Relaxed point defects in Cs2ZrO3 (Cmcm)

Each is one defect in a periodic cell, named by the atoms that it adds and removes. Nearby atoms may have rearranged, and its site needn't be the most stable one. Unless it was free, the lattice is the bulk crystal's, which may come from another functional.

One O vacancy (Cs16O23Zr8, charge +2), relaxed in r2SCAN:
47
Lattice="0 7.7292 -5.9539 0 7.7292 5.9539 11.3511 0 0" pbc="T T T"
O 5.674 6.453 -4.475
Cs 3.891 8.89 -4.415
Cs 7.449 8.896 -4.434
Zr 11.286 8.531 -4.187
O 1.319 7.662 -3.053
O 6.996 3.867 -2.979
O 9.951 7.91 -2.876
O 0.137 12.777 -1.646
Cs 9.442 2.708 -1.543
Cs 1.844 2.828 -1.465
Zr 5.661 3.201 -1.493
O 11.245 5.167 -1.494
Cs 3.843 6.582 -1.476
Cs 7.472 6.602 -1.466
O 5.636 9.032 -1.536
Cs 1.923 10.451 -1.501
Zr 5.665 10.953 -1.49
Zr 11.326 7.064 -1.436
Cs 9.46 10.554 -1.402
O 4.326 3.83 0.004
O 6.994 3.849 -0.006
O 1.307 7.731 -0.002
O 10.01 7.73 -0.003
O 4.326 11.625 -0.009
O 6.995 11.613 0.003
O 10.829 15.453 -0.002
Cs 9.457 4.908 1.396
Zr 11.325 8.396 1.431
Zr 5.662 4.506 1.486
Cs 1.92 5.006 1.497
O 5.628 6.427 1.529
Cs 3.842 8.879 1.47
Cs 7.471 8.856 1.463
O 11.242 10.294 1.487
Zr 5.658 12.257 1.489
Cs 1.843 12.636 1.457
Cs 9.442 12.747 1.545
O 0.122 2.681 1.633
O 9.953 7.547 2.871
O 4.331 3.863 2.975
O 6.997 3.868 2.975
O 1.32 7.805 3.05
O 4.315 11.592 2.975
Zr 11.29 6.927 4.181
Cs 3.895 6.57 4.409
Cs 7.452 6.562 4.433
O 5.686 9.006 4.474

One O vacancy (Cs16O23Zr8, charge +1, atomic moments summing to 0.3 μB), loosely relaxed in r2SCAN:
47
Lattice="0 7.7292 -5.9539 0 7.7292 5.9539 11.3511 0 0" pbc="T T T"
O 5.697 6.439 -4.474
Cs 7.513 8.876 -4.456
Zr 11.309 8.413 -4.361
Cs 3.854 8.858 -4.443
O 1.317 7.639 -3.042
O 10.001 7.846 -2.93
O 0.09 12.88 -1.563
Cs 9.477 2.722 -1.524
Cs 1.851 2.801 -1.474
Zr 5.681 3.212 -1.493
O 11.271 5.166 -1.482
Cs 3.834 6.591 -1.484
Cs 7.509 6.609 -1.482
Zr 11.342 7.074 -1.465
O 5.652 9.03 -1.506
Cs 1.881 10.457 -1.519
Zr 5.675 10.95 -1.487
Cs 9.495 10.515 -1.447
O 4.342 3.843 -0.001
O 7.011 3.859 -0.004
O 1.324 7.731 -0.002
O 10.018 7.729 -0.002
O 4.341 11.613 -0.004
O 7.011 11.601 0
Cs 9.491 4.947 1.443
Zr 5.674 4.51 1.482
Cs 1.877 5.003 1.515
O 5.648 6.429 1.5
Zr 11.341 8.387 1.46
Cs 7.508 8.849 1.478
Cs 3.834 8.868 1.478
O 11.269 10.295 1.474
Zr 5.679 12.246 1.489
Cs 1.851 12.661 1.466
Cs 9.476 12.735 1.524
O 0.076 2.579 1.552
O 10.003 7.613 2.926
O 4.341 3.864 2.975
O 7.004 3.866 2.975
O 1.319 7.826 3.037
O 4.338 11.592 2.975
O 7.016 11.595 2.975
Cs 3.857 6.601 4.436
Zr 11.314 7.046 4.355
Cs 7.516 6.583 4.455
O 5.703 9.019 4.473
O 10.223 7.725 5.951

One Zr vacancy (Cs16O24Zr7, charge -4), relaxed in r2SCAN:
47
Lattice="0 7.7292 -5.9539 0 7.7292 5.9539 11.3511 0 0" pbc="T T T"
O 5.665 6.46 -4.466
Cs 3.359 8.742 -4.462
Cs 7.955 8.718 -4.469
O 4.345 3.896 -2.98
O 7.001 3.901 -2.981
O 4.349 11.457 -2.964
O 7.002 11.451 -2.968
O 1.567 7.478 -2.72
O 9.776 7.463 -2.725
Cs 9.619 10.467 -1.702
Zr 11.348 7.095 -1.559
Cs 1.765 10.475 -1.621
O 0.013 12.885 -1.572
Zr 5.676 3.164 -1.537
O 0.003 5.151 -1.389
Cs 3.8 6.574 -1.369
Cs 7.542 6.573 -1.374
Zr 5.678 10.899 -1.444
Cs 1.759 2.747 -1.338
Cs 9.604 2.737 -1.294
O 5.675 8.997 -1.213
O 4.349 3.723 -0.016
O 7.001 3.718 -0.015
O 1.339 7.869 0.041
O 10.017 7.883 0.038
O 4.346 11.627 0
O 7.001 11.635 -0.001
O 11.318 3.177 1.509
Zr 5.675 4.341 1.486
Cs 1.775 5.089 1.487
Cs 9.552 5.12 1.474
O 5.682 6.258 1.484
Zr 0.006 8.517 1.483
Cs 3.763 8.908 1.485
Cs 7.605 8.925 1.475
O 0.023 10.468 1.486
Zr 5.671 12.279 1.487
Cs 1.784 12.894 1.482
Cs 9.569 12.867 1.476
O 1.341 7.869 2.926
O 10.017 7.876 2.926
O 5.675 8.991 4.188
Cs 7.546 6.577 4.341
Cs 3.801 6.578 4.351
Zr 0 7.099 4.531
O 1.567 7.497 5.69
O 9.778 7.479 5.689

One Zr vacancy (Cs16O24Zr7, charge -3, atomic moments summing to 0.8 μB), loosely relaxed in r2SCAN:
47
Lattice="0 7.7292 -5.9539 0 7.7292 5.9539 11.3511 0 0" pbc="T T T"
O 5.66 6.461 -4.466
Cs 3.398 8.75 -4.466
Cs 7.939 8.735 -4.468
O 4.343 3.893 -2.98
O 7.003 3.898 -2.982
O 4.34 11.483 -2.971
O 7.012 11.477 -2.972
O 1.551 7.482 -2.708
O 9.792 7.464 -2.709
O 0.011 12.864 -1.731
Cs 9.56 10.451 -1.554
Cs 1.798 2.731 -1.454
Zr 5.676 3.182 -1.53
Zr 11.349 7.079 -1.527
Cs 1.799 10.458 -1.514
Zr 5.676 10.914 -1.452
Cs 9.556 2.723 -1.426
Cs 3.821 6.59 -1.407
Cs 7.522 6.586 -1.405
O 0.002 5.132 -1.23
O 5.678 9.012 -1.238
O 7.011 3.746 -0.012
O 4.342 3.75 -0.011
O 4.344 11.623 -0.001
O 7.001 11.631 -0.001
O 1.344 7.85 0.057
O 10.015 7.867 0.053
O 11.294 2.906 1.519
Zr 5.678 4.36 1.485
Cs 1.828 5.159 1.483
Cs 9.517 5.176 1.477
O 5.685 6.28 1.482
Zr 0.009 8.516 1.483
Cs 3.799 8.897 1.484
Cs 7.568 8.91 1.478
O 0.026 10.472 1.488
Zr 5.67 12.278 1.486
Cs 1.792 12.933 1.478
Cs 9.561 12.909 1.475
O 1.346 7.848 2.91
O 10.015 7.859 2.91
O 5.677 9.009 4.21
Cs 3.821 6.594 4.388
Cs 7.527 6.592 4.377
Zr 0 7.084 4.498
O 1.549 7.503 5.676
O 9.795 7.482 5.674

One interstitial O atom (Cs16O25Zr8, charge -2), relaxed in r2SCAN:
49
Lattice="0 7.7292 -5.9539 0 7.7292 5.9539 11.3511 0 0" pbc="T T T"
O 5.604 6.429 -4.475
Zr 11.314 8.595 -4.48
Cs 3.743 8.923 -4.469
Cs 7.537 8.916 -4.505
O 1.249 10.02 -4.037
O 4.26 3.89 -2.996
O 6.923 3.884 -2.987
O 1.255 7.32 -3.002
O 9.984 7.888 -2.909
Cs 9.33 2.601 -1.592
Cs 7.504 6.651 -1.564
Cs 9.597 10.572 -1.617
Zr 5.581 3.267 -1.497
O 10.943 5.124 -1.467
Cs 3.731 6.636 -1.52
Zr 11.247 7.037 -1.533
O 5.674 9.079 -1.488
Zr 5.68 11.001 -1.509
O 0.327 12.863 -1.542
Cs 1.674 2.839 -1.392
Cs 1.939 10.325 -1.411
O 1.275 0.166 -0.103
O 4.277 3.95 -0.007
O 6.916 3.955 -0.045
O 1.254 7.654 -0.012
O 9.931 7.812 -0.005
O 4.329 11.604 -0.021
O 6.99 11.644 -0.012
O 10.004 15.055 -0.012
O 10.032 2.299 1.037
Cs 9.432 4.999 1.307
Cs 7.513 8.888 1.385
Cs 1.76 12.722 1.379
Zr 5.632 4.586 1.473
O 5.641 6.509 1.472
Zr 11.301 8.368 1.469
Cs 3.757 8.865 1.549
O 11.283 10.296 1.468
Zr 5.62 12.253 1.474
Cs 1.816 4.993 1.63
Cs 9.48 12.733 1.557
O 1.324 7.827 2.947
O 6.985 3.946 2.951
O 4.346 3.96 2.992
O 10 7.647 2.952
Cs 7.52 6.641 4.448
O 5.595 9.075 4.45
Cs 3.747 6.645 4.524
Zr 0.009 7.043 4.475

One interstitial O atom (Cs16O25Zr8, charge -1, atomic moments summing to 0.9 μB), loosely relaxed in r2SCAN:
49
Lattice="0 7.7292 -5.9539 0 7.7292 5.9539 11.3511 0 0" pbc="T T T"
O 5.633 6.442 -4.477
Zr 11.302 8.374 -4.482
Cs 7.509 8.896 -4.528
Cs 3.736 8.898 -4.435
O 4.29 3.912 -2.986
O 1.284 7.577 -2.975
O 9.987 7.599 -2.99
O 11.332 12.852 -1.651
Cs 7.483 6.637 -1.573
Cs 9.465 10.47 -1.608
Cs 9.439 2.727 -1.51
Zr 5.618 3.259 -1.505
Cs 3.792 6.648 -1.487
Zr 11.31 7.039 -1.492
O 5.664 9.071 -1.459
Cs 1.822 10.453 -1.501
Zr 5.641 10.991 -1.502
Cs 1.793 2.745 -1.405
O 11.287 5.121 -1.362
O 4.296 3.911 -0.015
O 6.948 3.918 -0.03
O 1.289 7.75 -0.001
O 9.977 7.792 -0.032
O 4.301 11.62 -0.01
O 6.97 11.644 -0.022
O 1.271 15.336 -0.021
O 9.972 15.297 -0.036
O 10.154 2.342 1.385
Cs 9.423 5.088 1.424
Cs 7.497 8.894 1.415
Cs 9.473 12.686 1.426
Zr 5.627 4.553 1.472
Cs 1.841 5.091 1.521
O 5.619 6.474 1.472
Zr 11.306 8.415 1.472
Cs 3.757 8.905 1.524
O 11.311 10.333 1.463
Zr 5.631 12.26 1.474
Cs 1.796 12.694 1.512
O 1.076 2.352 1.564
O 9.97 7.755 2.947
O 4.308 3.91 2.973
O 6.961 3.918 2.961
O 1.286 7.796 2.975
O 6.96 11.611 2.954
Cs 7.473 6.646 4.435
Zr 11.302 7.041 4.435
O 5.603 9.068 4.422
Cs 3.779 6.639 4.508

O in place of one Cs atom (Cs15O25Zr8, charge -1), loosely relaxed in r2SCAN:
48
Lattice="0 7.7292 -5.9539 0 7.7292 5.9539 11.3511 0 0" pbc="T T T"
O 10.059 7.728 -5.927
Cs 3.891 8.644 -4.511
O 5.824 6.396 -4.434
Zr 0.072 8.263 -4.428
Cs 7.611 8.806 -4.399
O 1.343 7.487 -2.95
O 4.451 11.428 -2.967
O 4.351 3.868 -2.948
O 10.026 7.766 -2.936
O 7.092 11.492 -2.937
Cs 1.868 10.694 -1.982
O 11.007 5.135 -1.593
Cs 9.452 2.637 -1.541
Zr 5.679 3.123 -1.486
Zr 11.295 7.021 -1.474
O 0.01 12.896 -1.451
Cs 7.565 6.47 -1.389
Cs 9.561 10.437 -1.353
Zr 5.747 10.86 -1.446
Cs 3.828 6.532 -1.294
O 5.783 8.941 -1.347
Cs 1.773 3.033 -1.027
O 1.366 8.413 -0.14
O 4.409 3.729 0.03
O 7.052 3.713 0.002
O 10.021 7.692 0.032
O 7.05 11.547 0.045
O 4.386 11.588 -0.002
O 1.385 15.316 0.058
O 1.335 6.955 0.278
O 0.192 2.44 1.519
Zr 5.741 4.381 1.506
Cs 9.868 4.875 1.501
O 5.735 6.302 1.506
Cs 7.497 8.779 1.489
Zr 5.701 12.21 1.51
Cs 1.783 12.481 1.464
Zr 11.269 8.381 1.568
Cs 3.778 8.904 1.55
O 10.958 10.269 1.589
Cs 9.429 12.767 1.55
O 9.984 7.618 3.001
O 7.013 11.511 2.985
O 1.277 7.996 3.091
Cs 3.708 6.451 4.22
O 5.635 8.929 4.385
Cs 7.514 6.527 4.452
Zr 0.023 7.084 4.497

O in place of one Cs atom (Cs15O25Zr8, charge -3), loosely relaxed in r2SCAN:
48
Lattice="0 7.7292 -5.9539 0 7.7292 5.9539 11.3511 0 0" pbc="T T T"
O 5.893 6.443 -4.475
Zr 11.236 8.307 -4.472
Cs 3.813 8.451 -4.484
Cs 7.588 8.791 -4.478
O 4.403 3.896 -2.963
O 1.256 7.766 -3.011
O 4.538 11.091 -3.014
O 9.916 7.747 -2.946
O 7.118 11.382 -2.918
Cs 1.817 10.853 -2.306
Zr 5.759 3.074 -1.572
O 11.312 5.335 -1.562
Cs 9.571 2.86 -1.471
Zr 11.299 7.249 -1.467
Cs 9.559 10.594 -1.51
Zr 5.751 10.798 -1.41
O 11.323 13.064 -1.422
Cs 7.466 6.489 -1.295
O 5.817 8.911 -1.099
Cs 1.813 3.144 -0.663
Cs 3.427 6.253 -0.662
O 7.122 3.664 -0.066
O 1.183 8.248 -0.087
O 1.256 0.044 0.02
O 4.542 3.361 0.031
O 9.926 7.83 0.004
O 4.4 11.622 -0.017
O 7.069 11.603 0.03
O 11.094 2.453 1.492
Zr 5.8 4.178 1.486
O 2.058 5.158 1.47
Cs 10.656 5.157 1.481
O 5.737 6.094 1.485
Zr 11.232 8.618 1.483
Cs 7.486 8.845 1.483
Cs 3.64 9.094 1.489
O 10.938 10.512 1.485
Zr 5.732 12.27 1.484
Cs 1.757 12.632 1.48
Cs 9.382 12.87 1.483
O 7.076 11.612 2.941
O 9.925 7.828 2.962
O 1.187 8.237 3.045
Cs 3.41 6.233 3.614
O 5.84 8.917 4.076
Cs 7.463 6.481 4.273
Zr 11.301 7.25 4.432
O 9.917 7.745 5.912

O in place of one Cs atom (Cs15O25Zr8, charge -2, atomic moments summing to 0.9 μB), loosely relaxed in r2SCAN:
48
Lattice="0 7.7292 -5.9539 0 7.7292 5.9539 11.3511 0 0" pbc="T T T"
O 10.09 7.7 -5.892
Cs 3.907 8.605 -4.505
O 5.862 6.389 -4.404
Zr 0.114 8.239 -4.387
Cs 7.669 8.807 -4.355
O 4.498 11.439 -2.994
O 1.377 7.422 -2.937
O 10.075 7.854 -2.884
O 7.126 11.503 -2.949
Cs 1.898 10.784 -2.13
O 10.954 5.161 -1.598
Cs 9.476 2.609 -1.53
Zr 5.675 3.089 -1.5
Zr 5.778 10.877 -1.462
Cs 7.586 6.474 -1.362
Zr 11.35 7.048 -1.357
O 5.771 8.959 -1.365
O 0.098 12.907 -1.42
Cs 3.751 6.466 -1.266
Cs 9.661 10.439 -1.267
Cs 1.746 3.053 -1.043
O 1.069 8.828 -0.238
O 4.422 3.72 0.014
O 7.06 3.669 -0.017
O 4.407 11.622 -0.034
O 7.063 11.551 0.048
O 9.916 7.639 0.071
O 1.425 15.294 0.076
O 1.191 6.732 0.398
Cs 3.658 8.925 1.374
Cs 1.722 12.415 1.387
O 0.262 2.414 1.474
Zr 5.776 4.371 1.481
Cs 9.968 4.869 1.49
O 5.746 6.29 1.452
Zr 11.273 8.378 1.517
Cs 7.514 8.78 1.505
Zr 5.708 12.206 1.505
Cs 9.422 12.801 1.641
O 10.742 10.237 1.7
O 9.999 7.517 3.015
O 7.006 11.493 2.986
O 4.35 11.557 2.979
O 1.264 8.099 3.126
Cs 3.71 6.506 4.129
O 5.65 8.896 4.388
Cs 7.566 6.51 4.457
Zr 0.045 7.099 4.5

O in place of one Zr atom (Cs16O25Zr7, charge +2), loosely relaxed in r2SCAN:
48
Lattice="0 7.7292 -5.9539 0 7.7292 5.9539 11.3511 0 0" pbc="T T T"
Cs 3.695 8.913 -4.508
O 5.539 6.496 -4.41
Cs 7.379 8.884 -4.376
O 11.318 9.846 -3.903
O 11.311 8.533 -3.827
O 6.981 3.919 -2.987
O 10.077 8.021 -2.961
O 1.154 8.023 -2.928
Cs 1.87 2.688 -1.615
Cs 9.407 2.711 -1.546
Zr 5.65 3.206 -1.528
Cs 3.89 6.635 -1.521
O 5.767 9.076 -1.455
Zr 5.69 10.998 -1.495
O 11.281 5.191 -1.384
Cs 7.442 6.582 -1.401
Zr 11.286 7.102 -1.365
Cs 1.913 10.594 -1.394
Cs 9.454 10.611 -1.389
O 1.185 15.219 -0.151
O 1.29 7.774 -0.055
O 4.329 3.834 -0.032
O 7.007 3.772 -0.014
O 9.968 7.75 0.011
O 4.335 11.622 -0.013
O 6.992 11.75 -0.018
O 11.18 14.671 0.223
Zr 5.683 4.488 1.448
Cs 1.948 4.989 1.357
Cs 9.421 4.969 1.432
O 5.724 6.41 1.371
Cs 3.86 8.875 1.444
Cs 7.482 8.936 1.434
Zr 11.327 8.464 1.466
O 11.299 10.36 1.495
Zr 5.622 12.302 1.486
Cs 1.813 12.849 1.558
Cs 9.437 12.796 1.604
O 1.379 7.731 2.829
O 4.354 3.87 2.95
O 7.023 3.911 2.962
O 10.029 7.788 3.014
O 4.302 11.596 2.961
O 0.068 4.984 3.708
Zr 0.085 6.836 4.124
Cs 3.859 6.585 4.426
Cs 7.457 6.61 4.359
O 5.655 9.007 4.364

O in place of one Zr atom (Cs16O25Zr7, charge -2, atomic moments summing to 1.7 μB), loosely relaxed in r2SCAN:
48
Lattice="0 7.7292 -5.9539 0 7.7292 5.9539 11.3511 0 0" pbc="T T T"
O 5.668 6.45 -4.473
Cs 3.53 8.731 -4.466
Cs 7.822 8.724 -4.465
O 0.018 9.046 -4.48
O 4.34 3.891 -2.976
O 7.008 3.892 -2.976
O 4.337 11.484 -2.974
O 7.017 11.479 -2.974
O 1.53 7.529 -2.695
O 9.818 7.523 -2.694
O 0.005 12.862 -1.834
Cs 1.835 2.717 -1.502
Cs 9.518 2.715 -1.5
Zr 5.675 3.192 -1.519
Zr 11.349 7.091 -1.484
Cs 1.837 10.446 -1.461
Cs 9.516 10.447 -1.463
Zr 5.676 10.914 -1.455
Cs 3.834 6.588 -1.417
Cs 7.515 6.587 -1.414
O 5.675 9.005 -1.291
O 0.001 5.137 -1.146
O 4.339 3.759 0.001
O 7.015 3.755 0
O 4.343 11.612 0.003
O 7.005 11.614 0.004
O 1.343 7.869 0.065
O 10.007 7.868 0.066
O 0.013 2.613 1.474
Zr 5.678 4.379 1.492
Cs 1.849 5.201 1.483
Cs 9.505 5.199 1.484
O 5.68 6.3 1.495
Zr 0.001 8.537 1.488
Cs 3.812 8.885 1.485
Cs 7.54 8.886 1.486
O 11.349 10.493 1.486
Zr 5.673 12.265 1.49
Cs 9.552 12.948 1.488
Cs 1.791 12.952 1.486
O 1.347 7.867 2.909
O 10.005 7.867 2.91
O 5.676 9.012 4.268
Cs 3.837 6.587 4.406
Cs 7.511 6.585 4.405
Zr 11.349 7.087 4.456
O 1.526 7.526 5.67
O 9.823 7.516 5.67

O in place of one Zr atom (Cs16O25Zr7, charge -4), loosely relaxed in r2SCAN:
48
Lattice="0 7.7292 -5.9539 0 7.7292 5.9539 11.3511 0 0" pbc="T T T"
O 5.65 6.367 -4.481
Cs 2.582 9.132 -4.459
Cs 8.849 9.15 -4.47
O 0.033 10.608 -3.714
O 7.017 11.431 -2.964
O 4.353 11.481 -2.962
O 9.789 7.338 -2.723
O 1.522 7.357 -2.72
Cs 9.556 2.744 -1.679
Cs 1.786 2.759 -1.658
Zr 5.677 3.129 -1.534
Cs 3.831 6.587 -1.515
Cs 7.471 6.596 -1.532
Zr 11.334 6.991 -1.542
Zr 5.67 10.861 -1.46
O 0.025 12.768 -1.499
O 11.325 5.048 -1.427
Cs 1.793 10.47 -1.296
Cs 9.564 10.501 -1.306
O 5.643 8.966 -1.175
O 1.532 15.105 -0.257
O 9.797 15.082 -0.282
O 4.357 3.736 -0.027
O 7.02 3.712 -0.035
O 10.007 7.773 0.047
O 4.337 11.562 -0.004
O 7 11.566 -0.009
O 1.341 7.717 0.067
O 0.04 2.856 0.743
Zr 5.698 4.315 1.48
Cs 1.833 5.029 1.495
Cs 9.56 5.027 1.45
O 5.728 6.239 1.479
Zr 0.006 8.382 1.487
Cs 3.826 8.762 1.49
Cs 7.541 8.768 1.467
O 0.014 10.341 1.503
Zr 5.664 12.201 1.479
Cs 1.787 12.901 1.476
Cs 9.548 12.896 1.479
O 1.347 7.736 2.917
O 10.012 7.713 2.897
O 4.339 11.566 2.973
O 7.004 11.564 2.963
O 5.662 8.963 4.132
Cs 3.844 6.596 4.509
Cs 7.492 6.588 4.472
Zr 0.003 6.984 4.517

O in place of one Zr atom (Cs16O25Zr7, charge +1, atomic moments summing to 0.9 μB), loosely relaxed in r2SCAN:
48
Lattice="0 7.7292 -5.9539 0 7.7292 5.9539 11.3511 0 0" pbc="T T T"
O 5.772 6.464 -4.507
Cs 3.934 8.885 -4.532
Cs 7.7 8.837 -4.43
O 0.262 8.965 -3.856
O 4.302 3.95 -2.99
O 1.076 8.175 -3.008
O 7.003 11.476 -2.982
O 9.612 7.545 -2.654
Cs 9.489 2.875 -1.654
Cs 3.642 6.621 -1.559
Cs 1.893 2.621 -1.524
Zr 5.635 3.236 -1.515
O 0.096 5.218 -1.484
Cs 1.898 10.627 -1.454
Zr 5.628 10.936 -1.484
Cs 7.243 6.598 -1.394
Zr 11.061 7.12 -1.448
O 5.485 9.022 -1.413
Cs 9.444 10.426 -1.377
O 1.165 8.033 -0.154
O 1.348 15.147 -0.164
O 6.997 3.724 0.01
O 4.33 3.97 -0.039
O 6.98 11.578 -0.014
O 4.316 11.675 -0.016
O 9.916 7.537 0.235
O 11.302 14.875 0.286
Cs 1.876 5.051 1.304
Zr 11.3 8.452 1.448
Cs 3.862 8.886 1.416
O 0.944 2.212 1.512
Zr 5.688 4.467 1.486
Cs 9.396 4.939 1.473
Cs 7.513 8.911 1.518
O 11.118 10.358 1.496
Zr 5.657 12.272 1.474
Cs 9.385 12.927 1.524
O 5.797 6.388 1.586
Cs 1.696 12.767 1.594
O 1.364 7.666 2.798
O 4.334 3.889 2.957
O 6.978 11.566 2.962
O 10.009 7.847 3.167
O 11.264 4.995 3.824
Zr 0.081 6.867 4.172
Cs 3.82 6.562 4.39
Cs 7.399 6.575 4.371
O 5.504 9.041 4.396

O in place of one Zr atom (Cs16O25Zr7, charge -1, atomic moments summing to 2.6 μB), loosely relaxed in r2SCAN:
48
Lattice="0 7.7292 -5.9539 0 7.7292 5.9539 11.3511 0 0" pbc="T T T"
O 5.669 6.457 -4.478
Cs 3.624 8.768 -4.46
Cs 7.728 8.767 -4.459
O 11.341 9.057 -4.388
O 4.343 3.891 -2.978
O 7.009 3.895 -2.978
O 4.334 11.517 -2.981
O 7.02 11.516 -2.981
O 1.498 7.56 -2.745
O 9.852 7.56 -2.743
O 0.005 12.855 -1.754
Cs 1.848 2.725 -1.507
Cs 9.508 2.722 -1.504
Zr 5.677 3.201 -1.513
Zr 0.001 7.072 -1.478
Cs 1.841 10.445 -1.466
Cs 9.512 10.446 -1.467
Zr 5.677 10.932 -1.471
Cs 3.844 6.588 -1.433
Cs 7.508 6.588 -1.432
O 5.678 9.018 -1.346
O 0.002 5.129 -1.211
O 4.337 3.787 -0.001
O 7.017 3.786 -0.001
O 1.341 7.818 0.049
O 10.013 7.819 0.048
O 4.345 11.619 -0.005
O 7.007 11.621 -0.004
O 11.338 2.617 1.53
Zr 5.677 4.415 1.487
Cs 1.874 5.142 1.476
Cs 9.473 5.147 1.475
O 5.677 6.338 1.495
Zr 0.002 8.489 1.477
Cs 3.826 8.891 1.486
Cs 7.528 8.891 1.487
O 0.001 10.43 1.479
Zr 5.675 12.268 1.485
Cs 1.812 12.894 1.477
Cs 9.54 12.892 1.482
O 1.345 7.802 2.925
O 10.009 7.801 2.924
O 5.68 9.018 4.311
Cs 3.844 6.592 4.419
Cs 7.511 6.59 4.421
Zr 0 7.068 4.422
O 1.474 7.597 5.718
O 9.879 7.591 5.719

O in place of one Zr atom (Cs16O25Zr7, charge -3, atomic moments summing to 0.9 μB), loosely relaxed in r2SCAN:
48
Lattice="0 7.7292 -5.9539 0 7.7292 5.9539 11.3511 0 0" pbc="T T T"
O 5.624 6.423 -4.473
Cs 3.142 8.845 -4.464
Cs 8.313 8.885 -4.464
O 11.349 10.362 -3.79
O 6.998 3.88 -2.985
O 4.346 11.449 -2.977
O 7.017 11.446 -2.973
O 9.809 7.34 -2.694
O 1.543 7.371 -2.694
O 0.017 12.792 -1.788
Cs 1.831 2.72 -1.611
Cs 9.532 2.74 -1.629
Zr 5.677 3.157 -1.532
Cs 3.845 6.564 -1.456
Cs 7.495 6.574 -1.463
Zr 0.004 7.003 -1.497
Zr 5.676 10.883 -1.456
Cs 1.835 10.449 -1.367
Cs 9.525 10.468 -1.353
O 0.018 5.06 -1.169
O 5.677 8.983 -1.211
O 4.346 3.724 -0.014
O 7.019 3.722 -0.018
O 4.341 11.592 -0.008
O 6.995 11.609 -0.004
O 1.35 7.811 0.067
O 10.002 7.814 0.062
O 0.001 2.622 0.818
Zr 5.686 4.334 1.482
Cs 1.83 5.086 1.484
Cs 9.525 5.103 1.479
O 5.69 6.254 1.484
Zr -0.001 8.464 1.484
Cs 3.836 8.822 1.482
Cs 7.516 8.832 1.482
O 11.343 10.425 1.477
Zr 5.658 12.243 1.483
Cs 1.796 12.922 1.481
Cs 9.535 12.907 1.482
O 1.354 7.807 2.897
O 9.998 7.807 2.9
O 4.338 11.587 2.971
O 5.679 8.986 4.183
Cs 3.861 6.572 4.431
Cs 7.485 6.579 4.43
Zr 0.003 7.012 4.466
O 1.543 7.387 5.658
O 9.808 7.357 5.659

Cs in place of one O atom (Cs17O23Zr8, charge +1), loosely relaxed in r2SCAN:
48
Lattice="0 7.7292 -5.9539 0 7.7292 5.9539 11.3511 0 0" pbc="T T T"
O 5.705 6.461 -4.472
Zr 0.053 7.849 -4.508
Cs 3.784 8.837 -4.463
Cs 7.619 8.915 -4.437
O 4.355 3.876 -2.982
O 1.383 7.441 -2.977
O 10.039 7.501 -2.983
O 4.339 11.451 -2.976
O 7.005 11.502 -2.976
O 11.331 12.841 -1.971
Cs 7.508 6.62 -1.67
Cs 9.442 2.672 -1.56
Cs 3.901 6.623 -1.61
Cs 1.913 2.685 -1.487
Zr 5.686 3.188 -1.514
Zr 0.023 6.98 -1.453
Cs 1.885 10.445 -1.513
Zr 5.687 10.916 -1.468
O 5.73 9.004 -1.353
Cs 9.471 10.43 -1.448
O 0.026 5.06 -1.233
O 1.376 15.154 -0.086
O 10.033 15.233 -0.075
O 4.338 3.719 -0.007
O 7.01 3.77 -0.005
O 1.346 7.789 -0.043
O 10.024 7.765 -0.041
O 4.357 11.603 0.004
O 7.008 11.62 0.006
O 11.313 10.355 1.335
Cs 11.168 3.849 1.382
Zr 11.348 8.446 1.426
Zr 5.65 4.365 1.482
Cs 2.534 5.639 1.502
Cs 8.624 5.807 1.545
O 5.579 6.287 1.474
Cs 3.863 8.956 1.47
Cs 7.444 9.045 1.453
Zr 5.678 12.268 1.488
Cs 1.891 12.545 1.488
Cs 9.474 12.597 1.475
O 1.337 7.847 2.937
O 10.023 7.861 2.946
O 7.013 11.609 2.962
Zr 0.01 7.013 4.332
O 5.709 9.005 4.326
Cs 3.896 6.623 4.603
Cs 7.476 6.655 4.712

Cs in place of one O atom (Cs17O23Zr8, charge +3), relaxed in r2SCAN:
48
Lattice="0 7.7292 -5.9539 0 7.7292 5.9539 11.3511 0 0" pbc="T T T"
Cs 7.448 8.888 -4.734
O 5.658 6.396 -4.478
Zr 11.347 7.555 -4.489
Cs 3.894 8.898 -4.232
O 10.318 6.649 -3.084
O 1.069 8.354 -3.021
O 6.973 11.504 -3.018
Cs 9.569 3.062 -1.769
Cs 7.556 6.573 -1.827
Cs 9.191 10.267 -1.672
O 5.669 8.995 -1.573
Zr 5.751 3.173 -1.5
Cs 4.017 6.591 -1.453
Zr 5.603 10.913 -1.518
Cs 2.164 2.536 -1.343
Zr 0.2 7.077 -1.324
Cs 1.773 10.809 -1.242
O 0.575 5.25 -0.837
O 10.12 7.818 -0.128
O 6.956 11.565 -0.073
O 10.279 0.629 -0.001
O 4.382 3.761 0.001
O 7.051 3.866 -0.041
O 1.425 8.011 0.025
O 4.305 11.532 0.036
O 1.019 14.364 0.064
Cs 9.396 12.449 0.984
Cs 8.929 5.626 1.381
O 5.673 6.379 1.45
Cs 7.442 8.9 1.387
Cs 0.013 3.276 1.467
Zr 5.677 4.454 1.465
Zr 11.348 8.544 1.465
Cs 3.906 8.905 1.536
O 11.343 10.43 1.459
Zr 5.67 12.201 1.47
Cs 2.426 5.634 1.551
Cs 1.948 12.451 1.964
O 9.923 8.003 2.91
O 7.043 11.533 2.898
O 4.301 3.873 2.976
O 4.39 11.547 3.01
O 1.229 7.825 3.064
O 10.796 5.245 3.75
Zr 11.155 7.071 4.253
Cs 7.341 6.594 4.396
O 5.696 8.985 4.515
Cs 3.797 6.578 4.775
